Relaxed structures from a DFT study of MgCp2 adsorbed on dried amorphous SiO2, with strained, exposed Si and 1.4 free OH per nm²

They can include metastable forms and reference structures, such as a clean host or a free molecule. Learned potentials proposed many of the starting structures, and made any amorphous part.

A slab (C10H18MgO58Si29), relaxed in r2SCAN+rVV10 with the first 34 atoms held:
116
Lattice="12.0481 0 0 -0.1842 12.0409 0 0 0 31" pbc="T T F"
H 6.495 8.504 5
H 1.397 2.37 5.221
H 5.891 4.253 5.189
H 11.44 11.547 5.236
O 0.269 11.591 5.618
O 0.771 2.226 5.933
O 8.161 3.645 6.092
H 10.633 4.226 6.212
Si 6.606 3.958 6.436
Si 6.571 8.685 6.449
Si 0.771 0.764 6.654
O 7.192 10.182 6.744
H 2.94 4.14 6.884
Si 9.444 3.98 7.027
O 5.941 2.668 7.147
O 7.549 7.546 7.092
O 5.076 8.57 7.086
O 2.237 0.405 7.21
O 6.488 5.182 7.481
O 9.145 0.083 7.704
O 11.695 0.874 7.784
O 9.067 5.368 7.81
O 3.884 10.753 7.875
O 9.703 2.679 7.951
Si 7.654 6.183 7.968
Si 7.948 10.878 8
Si 3.326 0.06 8.346
Si 10.2 1.178 8.301
Si 4.285 9.267 8.312
O 8.806 9.659 8.647
O 2.967 8.441 8.835
O 6.863 11.426 9.101
O 5.329 9.28 9.562
O 2.308 11.819 9.685
Si 2.957 4.283 8.364
O 3.056 5.876 8.539
Si 5.34 2.508 8.63
O 4.491 1.138 8.656
O 4.314 3.682 9.011
O 1.719 3.635 9.224
O 7.381 6.431 9.543
O 6.622 2.688 9.594
Si 2.868 7.042 9.611
O 10.435 1.055 9.891
Si 9.191 9.526 10.236
O 1.419 6.806 10.299
O 10.692 10.048 10.498
O 9.207 3.229 10.611
Si 7.733 2.56 10.737
O 4.107 7.127 10.669
Si 7.143 11.624 10.679
Si 1.357 3.293 10.785
O 9.037 8.008 10.77
O 8.076 0.991 10.872
Si 10.438 2.214 11.024
O 11.816 3.059 10.966
Si 7.744 7.055 10.986
Si 5.05 8.434 10.954
O 8.107 10.401 11.074
Si 2.055 0.292 11.163
O 2.133 1.93 11.243
O 6.464 7.91 11.523
O 0.338 11.905 11.463
O 1.757 4.61 11.694
O 5.884 11.8 11.686
Si 1.205 6.156 11.771
Si 11.378 10.678 11.835
O 4.307 9.378 12.027
O 7.135 3.107 12.108
O 8.064 5.936 12.106
O 11.723 6.131 12.324
O 2.851 11.646 12.265
O 0.305 9.509 12.427
O 10.18 1.59 12.491
O 1.956 7.257 12.731
O 10.181 11.155 12.805
Si 3.63 10.444 13.038
Si 6.314 0.066 13.299
Si 1.215 8.574 13.384
Si 9.511 0.435 13.5
O 7.75 11.787 13.517
Si 7.367 2.789 13.67
Si 8.225 5.801 13.722
O 6.153 1.625 13.84
Si 11.39 6.383 13.916
O 2.473 9.56 13.871
O 4.879 11.166 13.889
O 9.79 6.118 14.108
O 7.612 4.341 14.21
H 6.489 7.075 14.316
O 0.05 7.829 14.329
O 8.629 2.004 14.351
O 7.419 6.96 14.521
H 11.553 0.125 14.589
H 11.936 4.38 14.692
O 0.129 5.296 14.842
C 10.594 0.222 15.112
H 9.794 10.091 15.262
C 9.982 11.018 15.786
H 5.725 3.225 16.02
H 11.172 2.179 16.13
C 10.718 1.2 16.219
Mg 8.491 1.946 16.316
C 6.416 2.896 16.781
H 5.797 0.779 17.115
C 9.792 11.257 17.11
H 7.616 4.727 17.189
C 10.359 0.582 17.389
C 6.443 1.606 17.371
C 7.402 3.693 17.415
H 9.429 10.554 17.845
H 10.39 1.026 18.375
C 7.438 1.613 18.38
C 8.032 2.9 18.405
H 7.693 0.782 19.022
H 8.818 3.228 19.071

A slab (C10H18MgO58Si29), relaxed in r2SCAN+rVV10 with the first 34 atoms held:
116
Lattice="12.0481 0 0 -0.1842 12.0409 0 0 0 31" pbc="T T F"
H 6.495 8.504 5
H 1.397 2.37 5.221
H 5.891 4.253 5.189
H 11.44 11.547 5.236
O 0.269 11.591 5.618
O 0.771 2.226 5.933
O 8.161 3.645 6.092
H 10.633 4.226 6.212
Si 6.606 3.958 6.436
Si 6.571 8.685 6.449
Si 0.771 0.764 6.654
O 7.192 10.182 6.744
H 2.94 4.14 6.884
Si 9.444 3.98 7.027
O 5.941 2.668 7.147
O 7.549 7.546 7.092
O 5.076 8.57 7.086
O 2.237 0.405 7.21
O 6.488 5.182 7.481
O 9.145 0.083 7.704
O 11.695 0.874 7.784
O 9.067 5.368 7.81
O 3.884 10.753 7.875
O 9.703 2.679 7.951
Si 7.654 6.183 7.968
Si 7.948 10.878 8
Si 3.326 0.06 8.346
Si 10.2 1.178 8.301
Si 4.285 9.267 8.312
O 8.806 9.659 8.647
O 2.967 8.441 8.835
O 6.863 11.426 9.101
O 5.329 9.28 9.562
O 2.308 11.819 9.685
Si 2.981 4.293 8.352
O 3.111 5.886 8.495
O 4.488 1.137 8.65
Si 5.34 2.502 8.633
O 4.325 3.684 9.011
O 1.738 3.668 9.213
O 6.587 2.652 9.646
O 7.417 6.391 9.562
Si 2.875 7.031 9.577
O 10.459 1.08 9.87
O 1.397 6.766 10.197
Si 9.109 9.53 10.277
O 9.157 3.25 10.542
O 4.089 7.117 10.662
O 10.522 10.182 10.72
Si 7.064 11.621 10.682
Si 7.723 2.519 10.762
Si 1.359 3.326 10.767
O 9.024 8 10.787
O 8.102 0.941 10.852
Si 10.44 2.299 10.924
O 11.802 3.152 10.886
Si 7.761 6.998 11.03
Si 5.058 8.411 10.953
O 7.948 10.335 11.082
Si 2.028 0.298 11.161
O 2.099 1.942 11.222
O 6.453 7.84 11.516
O 0.307 11.93 11.49
O 5.782 11.916 11.641
O 1.759 4.644 11.683
Si 1.178 6.189 11.692
O 4.316 9.377 12.008
Si 11.324 10.782 12.006
O 7.196 2.969 12.194
O 8.132 5.909 12.178
O 2.822 11.633 12.249
O 10.174 1.599 12.334
O 11.716 6.149 12.285
O 1.903 7.355 12.589
O 0.204 9.58 12.566
H 3.894 6.09 12.959
Si 3.612 10.431 13.015
O 10.247 11.335 13.138
Si 9.316 0.514 13.238
Si 6.255 0.064 13.276
O 7.685 11.7 13.307
H 0.311 1.88 13.422
H 4.757 3.603 13.407
Si 1.194 8.601 13.389
Si 7.518 2.64 13.757
Si 8.332 5.669 13.796
C 4.031 5.638 13.927
Si 11.474 6.332 13.902
O 2.473 9.549 13.856
O 4.846 11.163 13.863
O 6.237 1.561 13.983
C 4.532 4.336 14.168
O 9.907 6.02 14.163
O 8.785 1.72 14.254
O 7.89 4.146 14.275
C 0.561 2.169 14.431
O 0.122 7.765 14.35
H 2.758 1.819 14.518
O 7.454 6.718 14.647
O 0.357 5.218 14.696
H 6.524 6.508 14.791
H 11.956 4.34 14.926
C 1.854 2.189 14.986
Mg 2.289 4.465 15.028
C 3.804 6.261 15.185
H 10.617 2.648 15.307
H 3.459 7.274 15.343
C 11.69 2.592 15.42
C 4.632 4.155 15.567
H 4.947 3.25 16.066
C 4.18 5.337 16.198
C 1.731 2.63 16.35
C 0.368 2.867 16.6
H 2.524 2.645 17.084
H 4.139 5.514 17.262
H 11.998 3.21 17.535

A slab (C10H18MgO58Si29), relaxed in r2SCAN+rVV10 with the first 34 atoms held:
116
Lattice="12.0481 0 0 -0.1842 12.0409 0 0 0 31" pbc="T T F"
H 6.495 8.504 5
H 1.397 2.37 5.221
H 5.891 4.253 5.189
H 11.44 11.547 5.236
O 0.269 11.591 5.618
O 0.771 2.226 5.933
O 8.161 3.645 6.092
H 10.633 4.226 6.212
Si 6.606 3.958 6.436
Si 6.571 8.685 6.449
Si 0.771 0.764 6.654
O 7.192 10.182 6.744
H 2.94 4.14 6.884
Si 9.444 3.98 7.027
O 5.941 2.668 7.147
O 7.549 7.546 7.092
O 5.076 8.57 7.086
O 2.237 0.405 7.21
O 6.488 5.182 7.481
O 9.145 0.083 7.704
O 11.695 0.874 7.784
O 9.067 5.368 7.81
O 3.884 10.753 7.875
O 9.703 2.679 7.951
Si 7.654 6.183 7.968
Si 7.948 10.878 8
Si 3.326 0.06 8.346
Si 10.2 1.178 8.301
Si 4.285 9.267 8.312
O 8.806 9.659 8.647
O 2.967 8.441 8.835
O 6.863 11.426 9.101
O 5.329 9.28 9.562
O 2.308 11.819 9.685
Si 2.957 4.283 8.365
O 3.055 5.876 8.539
Si 5.34 2.509 8.63
O 4.491 1.138 8.656
O 4.314 3.682 9.01
O 1.719 3.635 9.224
O 7.381 6.431 9.543
O 6.622 2.688 9.594
Si 2.868 7.043 9.611
O 10.433 1.053 9.891
Si 9.191 9.526 10.236
O 1.419 6.806 10.3
O 10.693 10.047 10.497
O 9.207 3.228 10.611
Si 7.732 2.562 10.737
O 4.107 7.127 10.669
Si 7.143 11.624 10.679
Si 1.357 3.293 10.785
O 9.037 8.009 10.77
O 8.073 0.992 10.877
Si 10.438 2.213 11.024
O 11.816 3.057 10.966
Si 7.744 7.055 10.987
Si 5.05 8.435 10.954
O 8.108 10.402 11.074
Si 2.055 0.292 11.163
O 2.134 1.93 11.243
O 6.464 7.91 11.523
O 0.338 11.906 11.462
O 1.755 4.61 11.694
O 5.882 11.796 11.685
Si 1.204 6.156 11.772
Si 11.378 10.678 11.834
O 4.307 9.378 12.027
O 7.136 3.114 12.108
O 8.064 5.936 12.107
O 11.723 6.132 12.326
O 2.85 11.646 12.265
O 0.306 9.509 12.426
O 10.18 1.589 12.491
O 1.955 7.257 12.732
O 10.181 11.155 12.803
Si 3.629 10.444 13.038
Si 6.312 0.065 13.297
Si 1.215 8.575 13.384
Si 9.509 0.433 13.499
O 7.748 11.784 13.518
Si 7.367 2.791 13.668
Si 8.225 5.802 13.723
O 6.152 1.625 13.833
Si 11.389 6.385 13.917
O 2.473 9.56 13.871
O 4.877 11.167 13.889
O 9.789 6.121 14.109
O 7.615 4.341 14.213
O 8.627 2.001 14.348
H 6.49 7.085 14.303
O 0.049 7.831 14.329
O 7.417 6.962 14.518
H 11.552 0.153 14.588
H 11.928 4.383 14.705
O 0.128 5.3 14.846
C 10.59 0.214 15.112
H 9.848 10.066 15.215
C 10.01 10.986 15.759
H 5.745 3.283 16.008
C 10.685 1.171 16.241
H 11.118 2.163 16.175
Mg 8.461 1.897 16.31
C 6.4 2.88 16.766
H 5.71 0.767 16.934
C 9.811 11.191 17.087
C 6.369 1.555 17.269
H 7.637 4.644 17.338
C 10.339 0.519 17.396
C 7.387 3.603 17.484
H 9.466 10.462 17.805
C 7.329 1.462 18.308
H 10.351 0.944 18.39
C 7.957 2.726 18.44
H 7.538 0.582 18.898
H 8.727 2.984 19.153

A slab (C10H18MgO58Si29), relaxed in r2SCAN+rVV10 with the first 34 atoms held:
116
Lattice="12.0481 0 0 -0.1842 12.0409 0 0 0 31" pbc="T T F"
H 6.495 8.504 5
H 1.397 2.37 5.221
H 5.891 4.253 5.189
H 11.44 11.547 5.236
O 0.269 11.591 5.618
O 0.771 2.226 5.933
O 8.161 3.645 6.092
H 10.633 4.226 6.212
Si 6.606 3.958 6.436
Si 6.571 8.685 6.449
Si 0.771 0.764 6.654
O 7.192 10.182 6.744
H 2.94 4.14 6.884
Si 9.444 3.98 7.027
O 5.941 2.668 7.147
O 7.549 7.546 7.092
O 5.076 8.57 7.086
O 2.237 0.405 7.21
O 6.488 5.182 7.481
O 9.145 0.083 7.704
O 11.695 0.874 7.784
O 9.067 5.368 7.81
O 3.884 10.753 7.875
O 9.703 2.679 7.951
Si 7.654 6.183 7.968
Si 7.948 10.878 8
Si 3.326 0.06 8.346
Si 10.2 1.178 8.301
Si 4.285 9.267 8.312
O 8.806 9.659 8.647
O 2.967 8.441 8.835
O 6.863 11.426 9.101
O 5.329 9.28 9.562
O 2.308 11.819 9.685
Si 2.981 4.293 8.352
O 3.112 5.886 8.494
O 4.488 1.137 8.649
Si 5.34 2.502 8.633
O 4.325 3.684 9.011
O 1.738 3.669 9.213
O 6.587 2.652 9.646
O 7.417 6.391 9.562
Si 2.876 7.031 9.577
O 10.459 1.08 9.87
O 1.397 6.765 10.195
Si 9.109 9.53 10.277
O 9.157 3.25 10.541
O 4.089 7.117 10.662
O 10.522 10.182 10.719
Si 7.064 11.621 10.682
Si 7.724 2.519 10.761
Si 1.36 3.327 10.767
O 9.024 8.001 10.787
O 8.102 0.94 10.853
Si 10.44 2.3 10.924
O 11.802 3.153 10.885
Si 7.761 6.998 11.03
Si 5.058 8.411 10.952
O 7.948 10.335 11.082
Si 2.028 0.298 11.16
O 2.1 1.943 11.221
O 6.454 7.84 11.516
O 0.307 11.931 11.489
O 5.782 11.916 11.64
O 1.758 4.644 11.683
Si 1.177 6.19 11.69
O 4.316 9.378 12.007
Si 11.324 10.783 12.005
O 7.196 2.97 12.194
O 8.133 5.909 12.177
O 2.821 11.633 12.249
O 10.175 1.6 12.335
O 11.715 6.151 12.282
O 1.902 7.356 12.588
O 0.204 9.581 12.566
H 3.898 6.104 12.953
Si 3.612 10.432 13.015
O 10.246 11.336 13.136
Si 9.316 0.515 13.237
Si 6.255 0.065 13.276
O 7.684 11.7 13.306
H 0.316 1.879 13.416
H 4.76 3.613 13.383
Si 1.194 8.602 13.388
Si 7.517 2.641 13.756
Si 8.333 5.669 13.796
C 4.037 5.646 13.918
Si 11.475 6.333 13.9
O 2.473 9.549 13.856
O 4.846 11.164 13.863
O 6.237 1.562 13.982
C 4.537 4.342 14.15
O 9.908 6.02 14.162
O 8.785 1.72 14.254
O 7.891 4.147 14.274
O 0.121 7.767 14.349
C 0.567 2.17 14.424
H 2.764 1.824 14.509
O 7.454 6.719 14.646
O 0.362 5.219 14.69
H 6.523 6.509 14.785
H 11.962 4.341 14.92
C 1.86 2.193 14.978
Mg 2.296 4.468 15.017
C 3.815 6.262 15.18
H 10.623 2.648 15.302
H 3.47 7.274 15.346
C 11.697 2.594 15.413
C 4.641 4.152 15.546
H 4.957 3.244 16.039
C 4.193 5.331 16.186
C 1.738 2.635 16.341
C 0.375 2.87 16.592
H 2.533 2.651 17.074
H 4.155 5.502 17.252
H -0.042 3.215 17.527

A slab (C10H18MgO58Si29), relaxed in r2SCAN+rVV10 with the first 34 atoms held:
116
Lattice="12.0481 0 0 -0.1842 12.0409 0 0 0 31" pbc="T T F"
H 6.495 8.504 5
H 1.397 2.37 5.221
H 5.891 4.253 5.189
H 11.44 11.547 5.236
O 0.269 11.591 5.618
O 0.771 2.226 5.933
O 8.161 3.645 6.092
H 10.633 4.226 6.212
Si 6.606 3.958 6.436
Si 6.571 8.685 6.449
Si 0.771 0.764 6.654
O 7.192 10.182 6.744
H 2.94 4.14 6.884
Si 9.444 3.98 7.027
O 5.941 2.668 7.147
O 7.549 7.546 7.092
O 5.076 8.57 7.086
O 2.237 0.405 7.21
O 6.488 5.182 7.481
O 9.145 0.083 7.704
O 11.695 0.874 7.784
O 9.067 5.368 7.81
O 3.884 10.753 7.875
O 9.703 2.679 7.951
Si 7.654 6.183 7.968
Si 7.948 10.878 8
Si 3.326 0.06 8.346
Si 10.2 1.178 8.301
Si 4.285 9.267 8.312
O 8.806 9.659 8.647
O 2.967 8.441 8.835
O 6.863 11.426 9.101
O 5.329 9.28 9.562
O 2.308 11.819 9.685
Si 3.092 4.312 8.33
O 3.138 5.903 8.509
Si 5.372 2.485 8.629
O 4.466 1.157 8.66
O 4.44 3.734 9.013
O 1.88 3.611 9.133
O 6.686 2.545 9.546
O 7.332 6.406 9.537
Si 2.858 7.038 9.592
O 10.435 1.145 9.891
O 1.377 6.772 10.209
Si 9.076 9.462 10.263
O 11.783 3.389 10.426
Si 1.34 3.35 10.632
O 10.519 10.058 10.627
O 9.117 3.245 10.679
O 4.053 7.132 10.692
Si 7.087 11.571 10.73
Si 7.712 2.429 10.758
Si 10.54 2.457 10.834
O 8.96 7.935 10.791
O 8.137 0.88 10.913
Si 7.664 6.972 11.011
Si 5.002 8.44 10.968
Si 1.938 0.296 11.104
O 7.971 10.285 11.115
O 1.925 1.935 11.198
O 0.242 11.845 11.27
O 6.394 7.85 11.547
O 1.734 4.604 11.624
Si 1.12 6.124 11.676
O 5.887 11.745 11.815
Si 11.313 10.723 11.864
O 4.208 9.391 12.008
O 6.946 2.865 12.088
O 7.962 5.787 12.084
O 11.642 6.052 12.239
O 2.628 11.592 12.233
O 10.854 2.02 12.346
O 0.125 9.5 12.491
O 1.824 7.23 12.659
O 10.317 11.481 12.919
Si 3.393 10.391 13.006
Si 1.051 8.504 13.361
Si 10.297 0.98 13.455
Si 5.915 11.824 13.496
Si 7.456 2.408 13.559
O 8.762 1.453 13.7
Si 8.21 5.47 13.672
Si 11.308 6.234 13.842
O 2.305 9.458 13.847
O 4.455 11.184 13.944
O 6.255 1.374 14.012
H 1.211 1.773 14.047
O 9.717 5.989 14.038
O 7.886 3.909 14.13
O 7.07 10.935 14.094
O -0.063 7.69 14.295
H 6.305 6.339 14.424
O 7.249 6.446 14.555
C 0.658 1.123 14.711
O -0.055 5.06 14.735
C 11.266 1.288 15.024
H 0.841 5.194 15.047
H 10.968 2.302 15.316
H 1.948 11.688 15.328
C 1.123 0.032 15.368
Mg 7.556 9.928 15.537
C 10.982 0.21 16.002
C -0.13 11.502 16.157
H 10.023 0.06 16.477
H 8.849 7.437 16.558
H -0.03 10.619 16.775
H 6.195 7.613 16.887
C 8.316 8.297 16.932
C 6.909 8.393 17.104
C 8.889 9.523 17.361
H 9.943 9.754 17.379
C 6.616 9.674 17.637
C 7.838 10.374 17.792
H 5.634 10.05 17.883
H 7.949 11.373 18.19

A slab (C10H18MgO58Si29), relaxed in r2SCAN+rVV10 with the first 34 atoms held:
116
Lattice="12.0481 0 0 -0.1842 12.0409 0 0 0 31" pbc="T T F"
H 6.495 8.504 5
H 1.397 2.37 5.221
H 5.891 4.253 5.189
H 11.44 11.547 5.236
O 0.269 11.591 5.618
O 0.771 2.226 5.933
O 8.161 3.645 6.092
H 10.633 4.226 6.212
Si 6.606 3.958 6.436
Si 6.571 8.685 6.449
Si 0.771 0.764 6.654
O 7.192 10.182 6.744
H 2.94 4.14 6.884
Si 9.444 3.98 7.027
O 5.941 2.668 7.147
O 7.549 7.546 7.092
O 5.076 8.57 7.086
O 2.237 0.405 7.21
O 6.488 5.182 7.481
O 9.145 0.083 7.704
O 11.695 0.874 7.784
O 9.067 5.368 7.81
O 3.884 10.753 7.875
O 9.703 2.679 7.951
Si 7.654 6.183 7.968
Si 7.948 10.878 8
Si 3.326 0.06 8.346
Si 10.2 1.178 8.301
Si 4.285 9.267 8.312
O 8.806 9.659 8.647
O 2.967 8.441 8.835
O 6.863 11.426 9.101
O 5.329 9.28 9.562
O 2.308 11.819 9.685
Si 3.095 4.315 8.328
O 3.153 5.906 8.5
Si 5.372 2.485 8.628
O 4.467 1.155 8.66
O 4.439 3.731 9.014
O 1.878 3.621 9.13
O 6.687 2.547 9.542
O 7.335 6.405 9.539
Si 2.863 7.035 9.588
O 10.433 1.148 9.893
O 1.383 6.756 10.197
Si 9.079 9.463 10.262
O 11.784 3.387 10.428
Si 1.343 3.355 10.63
O 10.524 10.061 10.616
O 9.115 3.248 10.681
O 4.056 7.13 10.689
Si 7.088 11.571 10.73
Si 7.709 2.431 10.757
Si 10.538 2.461 10.834
O 8.962 7.937 10.793
O 8.135 0.882 10.912
Si 7.666 6.975 11.013
Si 5.001 8.44 10.968
Si 1.939 0.3 11.103
O 7.978 10.29 11.116
O 1.93 1.939 11.194
O 0.238 11.86 11.265
O 6.397 7.855 11.545
O 1.73 4.603 11.627
Si 1.122 6.126 11.672
O 5.888 11.741 11.816
Si 11.316 10.728 11.852
O 4.203 9.391 12.006
O 6.938 2.865 12.085
O 7.967 5.793 12.088
O 11.635 6.053 12.214
O 2.624 11.593 12.233
O 10.847 2.036 12.356
O 0.131 9.517 12.485
O 1.814 7.25 12.638
O 10.312 11.484 12.903
Si 3.386 10.388 13.006
Si 10.283 0.974 13.445
Si 1.044 8.508 13.358
Si 5.91 11.818 13.496
Si 7.444 2.403 13.554
O 8.75 1.445 13.691
Si 8.216 5.464 13.673
Si 11.323 6.239 13.822
O 2.297 9.464 13.85
O 4.45 11.181 13.943
O 6.247 1.37 14.01
H 1.163 1.883 14.04
O 9.732 5.963 14.037
O 7.888 3.9 14.128
O 7.064 10.931 14.1
O -0.09 7.704 14.273
H 11.978 4.236 14.597
H 6.323 6.233 14.565
O 7.262 6.432 14.57
C 0.646 1.202 14.703
O 0.123 5.17 14.703
C 11.243 1.273 15.024
C 1.173 0.12 15.326
H 2.017 11.835 15.266
H 10.877 2.246 15.376
Mg 7.541 9.897 15.527
C 11.029 0.155 15.975
C -0.041 11.51 16.106
H 9.899 11.982 16.45
H 8.798 7.377 16.527
H 0.112 10.618 16.699
C 8.314 8.261 16.912
H 6.166 7.657 16.982
C 6.921 8.411 17.148
C 8.952 9.469 17.291
H 10.014 9.658 17.251
C 6.702 9.71 17.674
C 7.955 10.366 17.759
H 5.748 10.125 17.964
H 8.121 11.364 18.137

A slab (H8O58Si29), relaxed in r2SCAN+rVV10 with the first 34 atoms held:
95
Lattice="12.0481 0 0 -0.1842 12.0409 0 0 0 27" pbc="T T F"
H 6.495 8.504 5
H 1.397 2.37 5.221
H 5.891 4.253 5.189
H 11.44 11.547 5.236
O 0.269 11.591 5.618
O 0.771 2.226 5.933
O 8.161 3.645 6.092
H 10.633 4.226 6.212
Si 6.606 3.958 6.436
Si 6.571 8.685 6.449
Si 0.771 0.764 6.654
O 7.192 10.182 6.744
H 2.94 4.14 6.884
Si 9.444 3.98 7.027
O 5.941 2.668 7.147
O 7.549 7.546 7.092
O 5.076 8.57 7.086
O 2.237 0.405 7.21
O 6.488 5.182 7.481
O 9.145 0.083 7.704
O 11.695 0.874 7.784
O 9.067 5.368 7.81
O 3.884 10.753 7.875
O 9.703 2.679 7.951
Si 7.654 6.183 7.968
Si 7.948 10.878 8
Si 3.326 0.06 8.346
Si 10.2 1.178 8.301
Si 4.285 9.267 8.312
O 8.806 9.659 8.647
O 2.967 8.441 8.835
O 6.863 11.426 9.101
O 5.329 9.28 9.562
O 2.308 11.819 9.685
Si 2.978 4.293 8.356
O 3.062 5.885 8.525
Si 5.341 2.506 8.634
O 4.483 1.143 8.652
O 4.335 3.699 9.005
O 1.747 3.638 9.208
O 6.594 2.647 9.643
O 7.395 6.402 9.553
Si 2.86 7.042 9.605
O 10.467 1.078 9.869
O 1.405 6.806 10.282
Si 9.108 9.524 10.278
O 9.172 3.245 10.542
O 4.093 7.122 10.668
O 10.524 10.163 10.73
Si 7.071 11.623 10.682
Si 7.737 2.517 10.754
Si 1.371 3.32 10.767
O 9.013 7.993 10.785
O 8.117 0.938 10.851
Si 10.459 2.298 10.923
O 11.812 3.161 10.879
Si 7.74 7.003 11.017
Si 5.052 8.418 10.953
O 7.952 10.335 11.084
Si 2.029 0.291 11.162
O 2.093 1.931 11.232
O 6.449 7.856 11.524
O 0.315 11.905 11.498
O 5.793 11.924 11.644
O 1.79 4.629 11.677
Si 1.209 6.166 11.763
O 4.316 9.384 12.013
Si 11.335 10.756 12.013
O 8.064 5.882 12.143
O 7.215 2.97 12.187
O 10.216 1.588 12.332
O 2.826 11.634 12.253
O 11.748 6.116 12.356
O 0.222 9.547 12.561
O 1.951 7.296 12.699
Si 3.615 10.437 13.022
O 10.26 11.328 13.147
Si 9.335 0.523 13.231
Si 6.265 0.078 13.278
O 7.698 11.717 13.313
Si 1.205 8.579 13.417
Si 7.534 2.648 13.749
Si 8.281 5.694 13.763
O 2.477 9.556 13.868
O 4.856 11.171 13.864
O 6.253 1.576 13.986
Si 11.417 6.34 13.955
O 9.818 6.122 14.107
O 8.818 1.75 14.24
O 7.815 4.178 14.272
O 0.11 7.778 14.382
H 6.441 6.678 14.57
O 7.395 6.766 14.59
O 0.042 5.178 14.866
H 0.85 5.394 15.332
